Relaxed structures from a DFT study of these cases:
- the reaction [C6H6N]* + MoO2Cl2 → Cl* + [C6H6N]MoO2Cl at a full inhibitor layer of aniline (bound by aniline + OH* → C6H6N* + H2O; 2.7 per nm²), less one molecule per cell, on amorphous TiO2 with 4.1 OH per nm²
- MoO2Cl2 adsorbed on a full inhibitor layer of aniline (bound by aniline + OH* → C6H6N* + H2O; 2.7 per nm²), less one molecule per cell, on amorphous TiO2 with 4.1 OH per nm²
- the reaction O-H* + MoO2Cl2 → O-MoO2Cl* + HCl at a full inhibitor layer of aniline (bound by aniline + OH* → C6H6N* + H2O; 2.7 per nm²), less one molecule per cell, on amorphous TiO2 with 4.1 OH per nm²
- the reaction O-H* + MoO2Cl2 → O-MoO2Cl* + HCl at a full inhibitor layer of aniline (bound by aniline + OH* → C6H6N* + H2O; 2.7 per nm²) on amorphous TiO2 with 4.1 OH per nm²
- MoO2Cl2 adsorbed on a full inhibitor layer of aniline (bound by aniline + OH* → C6H6N* + H2O; 2.7 per nm²) on amorphous TiO2 with 4.1 OH per nm²
- the reaction [C6H6N]* + MoO2Cl2 → Cl* + [C6H6N]MoO2Cl at a full inhibitor layer of aniline (bound by aniline + OH* → C6H6N* + H2O; 2.7 per nm²) on amorphous TiO2 with 4.1 OH per nm²

They can include metastable forms and reference structures, such as a clean host or a free molecule. Learned potentials proposed many of the starting structures, and made any amorphous part.

A slab (C24ClH25MoN4O73Ti36), relaxed in r2SCAN+rVV10 with the first 47 atoms held:
164
Lattice="13 0 0 -6.5 11.2583 0 0 0 30" pbc="T T F"
O 7.145 3.862 6
O -3.152 5.491 6.403
O 4.19 3.112 6.476
O 3.922 0.177 6.751
Ti 8.773 4.061 6.781
O -2.293 8.465 6.923
O 9.6 2.466 7.042
Ti 5.65 3.967 7.07
Ti -2.344 6.75 7.475
Ti 3.905 1.723 7.724
O 5.365 5.664 7.66
Ti -2.189 10.043 7.885
O -0.652 6.258 7.987
Ti 9.406 1.253 8.396
O 8.118 4.448 8.43
O 4.618 8.38 8.356
O 4.009 11.092 8.418
O 5.609 2.754 8.466
O 7.615 0.843 8.588
O 2.293 1.978 8.579
O -0.467 9.516 8.633
O -3.709 9.711 8.83
Ti 5.281 6.845 9.042
O 4.681 0.531 9.054
O -3.212 6.684 9.059
O 7.301 7.459 9.077
O 1.489 4.777 9.332
O 6.505 10.214 9.357
Ti 4.756 9.804 9.48
Ti 6.247 1.338 9.596
Ti 8.244 5.801 9.605
Ti 0.101 5.889 9.558
Ti -5.105 9.102 9.731
O 9.809 2.031 9.945
O 3.756 6.204 9.909
Ti 1.299 1.832 10.098
Ti 0.307 9.35 10.187
O 2.165 9.78 10.227
O -0.526 1.768 10.281
O 6.402 5.481 10.282
O 0.693 7.411 10.531
Ti 2.87 4.807 10.566
O -1.097 5.112 10.661
O 4.293 3.589 10.766
O 5.373 8.192 10.752
O -0.17 11.157 10.923
O 1.778 0.325 10.963
O 6.794 2.57 11.068
Ti 10.988 1.415 11.195
O 8.91 5.043 11.157
O 1.806 3.081 11.328
O -1.371 8.976 11.287
O 4.393 10.726 11.268
Ti 5.805 4.252 11.435
O -4.377 8.742 11.416
Ti -2.446 4.946 11.832
Ti 2.671 10.113 11.958
O 10.699 3.056 12.143
O 1.977 5.476 12.113
O 8.797 0.727 12.165
Ti 1.498 7.268 12.348
Ti -2.834 8.601 12.309
O 4.697 5.609 12.355
Ti 5.047 7.535 12.373
O 3.122 8.156 12.38
O 0.94 9.397 12.427
O -2.439 6.77 12.532
Ti -0.724 10.444 12.631
Ti 2.17 0.108 12.731
Ti 7.487 1.848 12.676
O -2.675 10.589 12.758
O 6.8 7.031 12.949
O 11.931 1.189 13.109
Ti 1.84 3.447 13.194
O 6.294 3.875 13.307
O 6.29 0.749 13.478
O 5.45 8.99 13.536
O 2.148 1.677 13.558
O -5.555 10.335 13.579
O -2.239 4.756 13.803
Ti -1.483 3.004 13.876
O 0.227 3.623 13.943
O 0.613 7.016 13.882
O -3.765 8.193 14.05
Ti 7.308 8.358 14.007
O -1.083 9.166 14.021
Ti 5.457 10.843 13.98
O 8.377 2.635 14.123
O 3.49 10.532 14.082
O 3.216 4.021 14.246
Ti 4.727 4.961 14.169
Ti -2.979 6.437 14.363
O 4.293 6.691 14.62
O 8.444 5.66 14.772
H 7.146 0.437 15.013
Ti 7.442 4.191 14.978
Ti -0.154 8.146 15.129
O 10.78 2.399 15.394
O 7.913 0.437 15.617
O 5.864 4.74 15.638
O -1.681 6.875 15.601
O 1.371 9.03 15.612
O 6.741 7.998 15.698
Ti 2.771 10.16 15.712
H 0.407 2.293 15.783
N 5.923 11.039 15.801
H 2.45 0.103 15.862
Ti 9.059 1.976 15.861
Ti 5.02 7.509 16.096
H -3.127 9.112 16.122
H 5.743 10.085 16.125
O 4.035 8.977 16.405
C -3.106 11.231 16.377
O 8.168 3.35 16.513
C -2.592 9.955 16.541
C 0.456 1.792 16.738
H 3.671 2.077 16.723
C 0.012 0.47 16.856
C 4.073 1.082 16.87
N 9.788 0.448 17.142
H 10.801 0.479 17.25
N -0.758 8.483 17.236
C -1.366 9.774 17.187
O -3.707 6.639 17.35
C 5.26 0.895 17.567
Mo -2.045 6.811 17.643
H 1.309 3.482 17.734
N 4.872 6.451 17.684
H 2.397 7.422 17.693
C -0.714 10.878 17.732
C 0.986 2.452 17.835
H 5.684 5.846 17.786
O -1.334 5.3 17.878
H 0.038 8.532 17.87
H 5.793 1.745 17.978
C -6.345 11.073 18.093
H 6.345 10.036 18.185
H 0.217 10.735 18.264
C 9.179 0.223 18.424
C 2.587 6.687 18.47
H 8.414 2.227 18.624
C 3.861 6.098 18.556
H 3.352 9.445 18.566
C 2.777 10.23 19.041
C 8.474 1.24 19.07
C 1.107 1.804 19.06
C 0.704 0.479 19.179
H 0.615 6.801 19.309
C 1.591 6.332 19.366
H 5.058 4.668 19.626
C 4.08 5.131 19.551
Cl -2.085 7.68 19.78
H 1.528 2.329 19.908
H -5.677 11.21 20.118
C 7.849 0.996 20.286
C 2.147 9.991 20.257
C 3.071 4.78 20.433
C 1.818 5.378 20.353
H 2.228 9.01 20.71
H 7.299 1.794 20.771
C 1.422 11 20.88
H 1.026 5.106 21.04
H 3.27 4.034 21.195
H 0.924 10.812 21.823

A slab (C24H26N4O71Ti36), relaxed in r2SCAN+rVV10 with the first 47 atoms held:
161
Lattice="13 0 0 -6.5 11.2583 0 0 0 30" pbc="T T F"
O 7.145 3.862 6
O -3.152 5.491 6.403
O 4.19 3.112 6.476
O 3.922 0.177 6.751
Ti 8.773 4.061 6.781
O -2.293 8.465 6.923
O 9.6 2.466 7.042
Ti 5.65 3.967 7.07
Ti -2.344 6.75 7.475
Ti 3.905 1.723 7.724
O 5.365 5.664 7.66
Ti -2.189 10.043 7.885
O -0.652 6.258 7.987
Ti 9.406 1.253 8.396
O 8.118 4.448 8.43
O 4.618 8.38 8.356
O 4.009 11.092 8.418
O 5.609 2.754 8.466
O 7.615 0.843 8.588
O 2.293 1.978 8.579
O -0.467 9.516 8.633
O -3.709 9.711 8.83
Ti 5.281 6.845 9.042
O 4.681 0.531 9.054
O -3.212 6.684 9.059
O 7.301 7.459 9.077
O 1.489 4.777 9.332
O 6.505 10.214 9.357
Ti 4.756 9.804 9.48
Ti 6.247 1.338 9.596
Ti 8.244 5.801 9.605
Ti 0.101 5.889 9.558
Ti -5.105 9.102 9.731
O 9.809 2.031 9.945
O 3.756 6.204 9.909
Ti 1.299 1.832 10.098
Ti 0.307 9.35 10.187
O 2.165 9.78 10.227
O -0.526 1.768 10.281
O 6.402 5.481 10.282
O 0.693 7.411 10.531
Ti 2.87 4.807 10.566
O -1.097 5.112 10.661
O 4.293 3.589 10.766
O 5.373 8.192 10.752
O -0.17 11.157 10.923
O 1.778 0.325 10.963
O 6.796 2.586 11.063
Ti 10.988 1.421 11.197
O 8.908 5.049 11.161
O 1.806 3.089 11.329
O -1.351 8.967 11.345
O 4.398 10.727 11.275
Ti 5.806 4.257 11.438
O -4.407 8.697 11.411
Ti -2.449 4.948 11.84
Ti 2.669 10.14 11.958
O 1.953 5.513 12.107
O 8.796 0.729 12.168
O 10.7 3.048 12.152
O 4.675 5.6 12.334
Ti 1.532 7.312 12.287
O 3.141 8.139 12.332
Ti -2.875 8.563 12.307
Ti 5.081 7.514 12.374
O -2.408 6.762 12.537
O 0.956 9.348 12.454
Ti 2.163 0.097 12.735
Ti 7.47 1.858 12.665
Ti -0.745 10.395 12.677
O -2.711 10.547 12.748
O 6.811 6.976 12.992
O 11.952 1.197 13.115
Ti 1.854 3.425 13.195
O 6.294 3.907 13.323
O 6.257 0.78 13.439
O 5.479 8.961 13.513
O 2.169 1.675 13.563
O -5.561 10.336 13.589
O -2.228 4.739 13.793
Ti -1.483 2.993 13.889
O 0.236 3.679 13.937
O 0.561 6.95 13.889
Ti 5.455 10.814 13.942
H 0.302 6.021 14.004
O -3.752 8.185 14.049
Ti 7.314 8.335 14.04
O 3.5 10.461 14.027
O 8.369 2.66 14.104
O 3.214 4.046 14.239
Ti 4.733 4.985 14.154
O -1.034 9.349 14.175
Ti -2.897 6.441 14.423
O 4.284 6.726 14.562
H 7.147 0.372 14.838
Ti 7.455 4.221 15.021
O 8.553 5.617 15.001
O 10.737 2.396 15.395
Ti -0.295 8.246 15.394
O 7.9 0.343 15.466
H 0.625 2.095 15.536
O -1.573 6.847 15.503
O 5.868 4.866 15.638
O 1.462 8.843 15.608
O 6.749 7.946 15.703
Ti 2.75 10.059 15.652
Ti 9.001 1.916 15.804
N 5.882 10.998 15.772
Ti 4.997 7.46 16.095
H 5.528 10.118 16.163
O 4.1 8.977 16.392
C 0.83 1.575 16.458
O 8.062 3.228 16.512
H -3.32 8.589 16.509
C 0.238 0.33 16.692
N 9.721 0.353 17.07
H 10.731 0.42 17.172
H 2.137 3.097 17.184
N -0.751 8.848 17.182
C 1.688 2.132 17.391
H 5.09 5.496 17.561
C -3.112 8.403 17.556
H 7.087 0.184 17.659
N 4.693 6.426 17.679
H 0.079 9.105 17.711
C -5.977 10.921 17.895
H 7.876 7.86 18.002
C -1.805 8.568 18.038
H 6.583 9.946 18.08
C 9.129 0.257 18.357
C -4.134 8.022 18.411
C 7.739 0.176 18.523
C 1.977 1.459 18.575
C 3.743 6.467 18.694
C 1.391 0.221 18.82
H 3.619 8.612 18.766
H 3.657 4.329 18.911
C 3.235 7.684 19.168
H 2.658 1.892 19.298
C 3.259 5.276 19.26
H 11.023 0.318 19.372
C -1.581 8.417 19.418
C 9.946 0.257 19.494
H -4.874 10.931 19.724
C 7.192 0.112 19.799
C -3.897 7.848 19.771
H -0.573 8.542 19.802
H 6.115 0.055 19.905
C 2.254 7.701 20.148
C 2.275 5.304 20.235
C -2.616 8.068 20.27
H 8.3 7.547 20.432
H 1.886 8.658 20.5
H 1.904 4.371 20.644
C 1.758 6.516 20.682
C 9.388 0.191 20.761
C 8.008 0.122 20.923
H -2.416 7.944 21.328
H 0.984 6.536 21.439
H 10.038 0.196 21.628
H 7.575 0.077 21.915

A slab (C24Cl2H26MoN4O73Ti36), relaxed in r2SCAN+rVV10 with the first 47 atoms held:
166
Lattice="13 0 0 -6.5 11.2583 0 0 0 30" pbc="T T F"
O 7.145 3.862 6
O -3.152 5.491 6.403
O 4.19 3.112 6.476
O 3.922 0.177 6.751
Ti 8.773 4.061 6.781
O -2.293 8.465 6.923
O 9.6 2.466 7.042
Ti 5.65 3.967 7.07
Ti -2.344 6.75 7.475
Ti 3.905 1.723 7.724
O 5.365 5.664 7.66
Ti -2.189 10.043 7.885
O -0.652 6.258 7.987
Ti 9.406 1.253 8.396
O 8.118 4.448 8.43
O 4.618 8.38 8.356
O 4.009 11.092 8.418
O 5.609 2.754 8.466
O 7.615 0.843 8.588
O 2.293 1.978 8.579
O -0.467 9.516 8.633
O -3.709 9.711 8.83
Ti 5.281 6.845 9.042
O 4.681 0.531 9.054
O -3.212 6.684 9.059
O 7.301 7.459 9.077
O 1.489 4.777 9.332
O 6.505 10.214 9.357
Ti 4.756 9.804 9.48
Ti 6.247 1.338 9.596
Ti 8.244 5.801 9.605
Ti 0.101 5.889 9.558
Ti -5.105 9.102 9.731
O 9.809 2.031 9.945
O 3.756 6.204 9.909
Ti 1.299 1.832 10.098
Ti 0.307 9.35 10.187
O 2.165 9.78 10.227
O -0.526 1.768 10.281
O 6.402 5.481 10.282
O 0.693 7.411 10.531
Ti 2.87 4.807 10.566
O -1.097 5.112 10.661
O 4.293 3.589 10.766
O 5.373 8.192 10.752
O -0.17 11.157 10.923
O 1.778 0.325 10.963
O 6.783 2.581 11.087
Ti 10.991 1.421 11.197
O 8.92 5.055 11.163
O 1.806 3.091 11.329
O -1.381 8.971 11.298
O 4.387 10.732 11.265
Ti 5.806 4.258 11.44
O -4.388 8.69 11.408
Ti -2.443 4.955 11.854
Ti 2.671 10.123 11.965
O 1.937 5.507 12.097
O 8.791 0.716 12.173
O 10.705 3.05 12.162
O 4.63 5.59 12.315
Ti 1.502 7.306 12.294
Ti -2.858 8.566 12.329
Ti 5.062 7.518 12.364
O 3.12 8.122 12.352
O 0.938 9.343 12.437
O -2.394 6.757 12.568
Ti -0.766 10.397 12.645
Ti 2.154 0.125 12.745
Ti 7.464 1.821 12.675
O -2.725 10.58 12.724
O 6.774 6.959 12.967
O 11.957 1.19 13.119
Ti 1.852 3.462 13.194
O 6.284 3.96 13.349
O 6.244 0.745 13.445
O 5.486 8.996 13.425
O 2.187 1.719 13.57
O -5.545 10.349 13.611
O -2.245 4.727 13.826
Ti -1.483 2.986 13.893
O 0.229 3.707 13.914
H 0.213 5.974 13.938
O 0.516 6.895 13.869
Ti 5.447 10.804 13.947
O -3.801 8.147 14.046
Ti 7.276 8.322 14.013
O -1.15 9.216 14.031
O 3.49 10.44 14.003
O 8.325 2.637 14.121
Ti 4.731 5.028 14.12
O 3.169 4.156 14.282
Ti -2.93 6.437 14.446
O 4.404 6.72 14.624
H 7.112 0.349 14.897
Ti 7.448 4.161 15.04
O 8.493 5.578 14.978
H 0.705 1.831 15.346
Ti -0.329 8.273 15.341
O 10.717 2.322 15.368
O 1.445 8.835 15.448
O 7.899 0.309 15.477
O -1.641 6.885 15.554
O 6.635 7.92 15.629
Ti 2.746 10.024 15.628
Ti 9.01 1.861 15.837
O 5.788 4.745 15.757
N 5.81 10.898 15.798
H -3.189 9.254 16.061
H 3.253 5.437 16.194
H 5.557 9.996 16.207
Ti 4.999 7.372 16.343
C 0.506 1.652 16.393
Cl 5.032 1.914 16.359
H 1.161 5.891 16.37
O 4.011 8.835 16.389
O 8.125 3.231 16.52
C -0.154 0.479 16.761
N -0.719 9.171 16.996
N 9.639 0.301 17.111
H 1.447 3.447 17.058
N 3.693 5.668 17.089
C -3.13 9.24 17.143
H 10.632 0.329 17.34
C 0.941 2.539 17.356
C 1.311 6.071 17.433
H -5.242 9.205 17.422
Mo 4.826 3.894 17.538
H 0.103 9.395 17.552
C -1.872 9.238 17.759
H -0.776 6.331 17.851
C -4.279 9.241 17.912
C 2.607 5.994 17.958
C 12.698 0.179 18.125
H 7.428 1.527 18.08
C 0.224 6.301 18.267
C 2.408 11.227 18.3
H 5.759 10.489 18.42
Cl 5.814 7.41 18.483
O 3.589 3.405 18.575
O 6.127 4.135 18.565
C 7.785 0.705 18.688
C 0.744 2.272 18.709
H 3.691 9.566 18.804
C 0.138 1.08 19.085
C 2.846 10.172 19.111
C -1.803 9.278 19.159
C 2.799 6.164 19.328
C -4.208 9.267 19.301
H 1.096 2.974 19.453
C 0.421 6.471 19.632
H -0.83 9.278 19.635
H 3.796 6.085 19.741
C 7.144 0.424 19.885
H -5.116 9.258 19.891
C -2.962 9.297 19.919
H 0.014 0.838 20.134
H 6.282 1.015 20.173
C 1.708 6.4 20.152
H -0.428 6.642 20.282
C 2.204 9.908 20.314
C 1.11 10.666 20.712
H 2.567 9.1 20.937
H -2.892 9.322 21
H 1.868 6.511 21.219
H 0.616 10.46 21.653

A slab (C18ClH20N3O71Ti36), relaxed in r2SCAN+rVV10 with the first 47 atoms held:
149
Lattice="13 0 0 -6.5 11.2583 0 0 0 30" pbc="T T F"
O 7.145 3.862 6
O -3.152 5.491 6.403
O 4.19 3.112 6.476
O 3.922 0.177 6.751
Ti 8.773 4.061 6.781
O -2.293 8.465 6.923
O 9.6 2.466 7.042
Ti 5.65 3.967 7.07
Ti -2.344 6.75 7.475
Ti 3.905 1.723 7.724
O 5.365 5.664 7.66
Ti -2.189 10.043 7.885
O -0.652 6.258 7.987
Ti 9.406 1.253 8.396
O 8.118 4.448 8.43
O 4.618 8.38 8.356
O 4.009 11.092 8.418
O 5.609 2.754 8.466
O 7.615 0.843 8.588
O 2.293 1.978 8.579
O -0.467 9.516 8.633
O -3.709 9.711 8.83
Ti 5.281 6.845 9.042
O 4.681 0.531 9.054
O -3.212 6.684 9.059
O 7.301 7.459 9.077
O 1.489 4.777 9.332
O 6.505 10.214 9.357
Ti 4.756 9.804 9.48
Ti 6.247 1.338 9.596
Ti 8.244 5.801 9.605
Ti 0.101 5.889 9.558
Ti -5.105 9.102 9.731
O 9.809 2.031 9.945
O 3.756 6.204 9.909
Ti 1.299 1.832 10.098
Ti 0.307 9.35 10.187
O 2.165 9.78 10.227
O -0.526 1.768 10.281
O 6.402 5.481 10.282
O 0.693 7.411 10.531
Ti 2.87 4.807 10.566
O -1.097 5.112 10.661
O 4.293 3.589 10.766
O 5.373 8.192 10.752
O -0.17 11.157 10.923
O 1.778 0.325 10.963
O 6.789 2.583 11.069
Ti 10.989 1.42 11.197
O 8.905 5.046 11.16
O 1.808 3.088 11.328
O -1.363 8.968 11.322
O 4.395 10.722 11.278
Ti 5.806 4.256 11.443
O -4.385 8.706 11.41
Ti -2.452 4.948 11.84
Ti 2.66 10.151 11.961
O 10.704 3.048 12.144
O 1.959 5.511 12.105
O 8.785 0.734 12.164
Ti 1.525 7.307 12.289
O 3.138 8.128 12.344
Ti -2.856 8.568 12.325
O 4.683 5.602 12.368
Ti 5.065 7.513 12.358
O -2.416 6.758 12.546
O 0.952 9.347 12.451
Ti 2.147 0.083 12.73
Ti 7.458 1.862 12.683
Ti -0.75 10.398 12.664
O -2.713 10.572 12.733
O 6.809 6.977 12.985
O 11.943 1.191 13.111
Ti 1.848 3.41 13.194
O 6.299 3.88 13.324
O 6.263 0.759 13.458
O 5.45 8.939 13.515
O 2.13 1.66 13.56
O -5.587 10.309 13.562
O -2.258 4.725 13.793
Ti -1.483 2.988 13.884
O 0.228 3.689 13.93
O 0.555 6.93 13.881
Ti 5.434 10.8 13.932
H 0.299 6 13.995
Ti 7.295 8.324 14.031
O 3.478 10.459 14.021
O 8.372 2.641 14.12
O -3.784 8.169 14.058
O -1.108 9.263 14.086
O 3.228 4.002 14.23
Ti 4.742 4.946 14.178
Ti -2.916 6.425 14.429
O 4.253 6.666 14.681
H 7.143 0.369 14.881
O 8.535 5.607 15.019
Ti 7.463 4.189 15.052
O 10.757 2.379 15.395
Ti -0.338 8.236 15.366
O 7.9 0.337 15.502
O -1.574 6.809 15.498
H 0.585 2.105 15.58
O 1.406 8.856 15.583
Ti 2.731 10.04 15.648
O 5.87 4.809 15.65
O 6.699 7.933 15.712
Ti 9.032 1.891 15.825
N 5.894 10.974 15.753
Ti 5.006 7.424 16.148
H 5.53 10.098 16.143
O 4.092 8.951 16.344
C 0.903 1.509 16.422
O 8.096 3.2 16.536
H -3.426 8.455 16.489
C 0.342 0.245 16.623
N 9.736 0.342 17.078
H 2.304 2.97 17.104
N -0.868 8.879 17.115
H 10.746 0.349 17.197
C 1.871 1.994 17.286
C -3.18 8.237 17.521
H -0.085 9.279 17.628
C -5.742 10.748 17.732
H 7.225 0.882 17.91
H 6.846 9.757 17.887
H 7.866 7.513 17.987
C -1.882 8.495 17.985
Cl 4.845 6.497 18.176
C 2.606 11.144 18.271
C 2.29 1.233 18.373
C -4.15 7.742 18.379
C 7.784 0.235 18.574
C -4.773 11.239 18.592
H 4.328 10.029 18.917
H 3.05 1.615 19.043
C 3.31 10.317 19.155
C -1.618 8.318 19.354
H -4.445 10.625 19.423
C -3.873 7.547 19.728
H -0.618 8.512 19.725
C 0.694 11.032 19.743
H 6.172 0.058 19.966
C -2.605 7.857 20.211
C 2.71 9.862 20.319
H 8.364 7.159 20.391
C 1.4 10.217 20.62
H 3.27 9.222 20.988
H -2.373 7.714 21.26
H 0.933 9.862 21.53

A slab (C18Cl2H21MoN3O74Ti36), relaxed in r2SCAN+rVV10 with the first 47 atoms held:
155
Lattice="13 0 0 -6.5 11.2583 0 0 0 27.5" pbc="T T F"
O 7.145 3.862 6
O -3.152 5.491 6.403
O 4.19 3.112 6.476
O 3.922 0.177 6.751
Ti 8.773 4.061 6.781
O -2.293 8.465 6.923
O 9.6 2.466 7.042
Ti 5.65 3.967 7.069
Ti -2.344 6.75 7.476
Ti 3.905 1.723 7.724
O 5.365 5.664 7.66
Ti -2.189 10.043 7.885
O -0.652 6.258 7.987
Ti 9.406 1.253 8.396
O 8.118 4.448 8.43
O 4.618 8.38 8.356
O 4.009 11.092 8.418
O 5.609 2.754 8.466
O 7.615 0.843 8.588
O 2.293 1.978 8.579
O -0.467 9.516 8.633
O -3.709 9.711 8.83
Ti 5.281 6.845 9.042
O 4.681 0.531 9.054
O -3.212 6.684 9.059
O 7.301 7.459 9.077
O 1.489 4.777 9.332
O 6.505 10.214 9.357
Ti 4.756 9.804 9.48
Ti 6.247 1.338 9.596
Ti 8.244 5.801 9.605
Ti 0.101 5.889 9.558
Ti -5.105 9.102 9.731
O 9.809 2.031 9.945
O 3.756 6.204 9.909
Ti 1.299 1.832 10.098
Ti 0.307 9.35 10.187
O 2.165 9.78 10.227
O -0.526 1.768 10.281
O 6.402 5.481 10.282
O 0.693 7.411 10.531
Ti 2.87 4.807 10.566
O -1.097 5.112 10.661
O 4.293 3.589 10.766
O 5.373 8.192 10.752
O -0.17 11.157 10.923
O 1.778 0.325 10.963
O 6.8 2.556 11.099
Ti 10.983 1.427 11.204
O 8.888 5.048 11.163
O 1.811 3.083 11.339
O -1.383 8.997 11.266
O 4.387 10.732 11.276
Ti 5.819 4.229 11.414
O -4.385 8.794 11.432
Ti -2.459 4.97 11.828
Ti 2.667 10.14 11.981
O 10.696 3.071 12.133
O 1.945 5.523 12.094
O 8.803 0.75 12.188
O 4.66 5.578 12.287
Ti 1.504 7.297 12.298
O 3.112 8.139 12.319
Ti -2.824 8.615 12.322
Ti 5.056 7.51 12.363
O 0.925 9.369 12.439
O -2.43 6.793 12.506
Ti -0.722 10.464 12.618
Ti 2.12 0.047 12.737
Ti 7.498 1.866 12.737
O -2.686 10.633 12.75
O 6.789 6.966 12.977
O 11.877 1.2 13.157
Ti 1.82 3.357 13.205
O 6.249 3.885 13.331
O 6.295 0.751 13.466
O 5.462 8.943 13.487
O 2.079 1.617 13.588
O -5.607 10.325 13.635
O -2.238 4.774 13.768
Ti -1.499 3.015 13.871
O 0.208 3.695 13.937
O 0.5 6.897 13.875
H 0.265 5.96 13.976
O -3.79 8.197 14.048
Ti 7.29 8.321 14.036
O -1.186 9.133 13.953
O 3.456 10.413 14.004
Ti 5.346 10.784 13.961
Ti 4.679 4.957 14.068
O 8.366 2.735 14.159
O 3.202 3.962 14.216
Ti -2.915 6.476 14.389
O 4.176 6.669 14.482
O 8.527 5.677 14.924
Ti 7.411 4.313 14.979
Ti -0.461 8.265 15.303
H -2.036 11.034 15.286
O 10.744 2.537 15.436
O 1.356 8.859 15.401
H 4.397 2.202 15.646
O 5.839 5.092 15.567
O -1.639 6.822 15.569
O 8.229 0.429 15.719
O 6.728 7.873 15.706
Ti 2.761 9.824 15.683
H 0.284 2.108 15.762
N 5.695 10.903 15.822
H 7.267 0.349 15.862
Ti 9.035 2.125 15.934
Ti 5.077 7.139 16.039
C 4.899 0.198 16.181
H 2.383 6.398 16.181
O 4.071 8.675 16.163
H 5.412 9.976 16.16
C 4.862 1.57 16.396
O 8.022 3.456 16.515
C 0.643 1.475 16.56
C 0.151 0.172 16.692
H 0.133 5.656 16.834
N -0.988 9.228 16.899
C -1.052 10.592 17.142
C 2.209 6.045 17.193
H 1.964 2.971 17.326
C 1.593 1.959 17.445
C 5.363 2.118 17.572
C 0.937 5.638 17.564
O 2.761 10.368 17.648
H 5.336 3.19 17.73
N 4.545 6.388 17.743
C -5.852 10.623 17.727
O 9.781 1.58 17.755
H -0.815 8.704 17.755
H 6.788 9.605 17.823
H 10.434 2.23 18.054
C 3.276 5.991 18.113
C -0.564 11.155 18.335
C 2.068 1.159 18.479
C 5.896 1.269 18.539
H 5.227 6.249 18.481
C -4.905 11.117 18.61
C 0.681 5.176 18.853
H -0.313 4.849 19.134
H -0.135 10.507 19.092
Mo 3.382 11.227 19.051
H 2.813 1.544 19.164
C 3.006 5.511 19.407
H -4.537 10.481 19.406
H 6.292 1.674 19.462
C 1.728 5.113 19.766
Cl 11.565 1.375 19.892
Cl 4.49 9.435 19.932
O 8.59 0.179 20.081
H 3.815 5.46 20.128
H 1.55 4.744 20.769
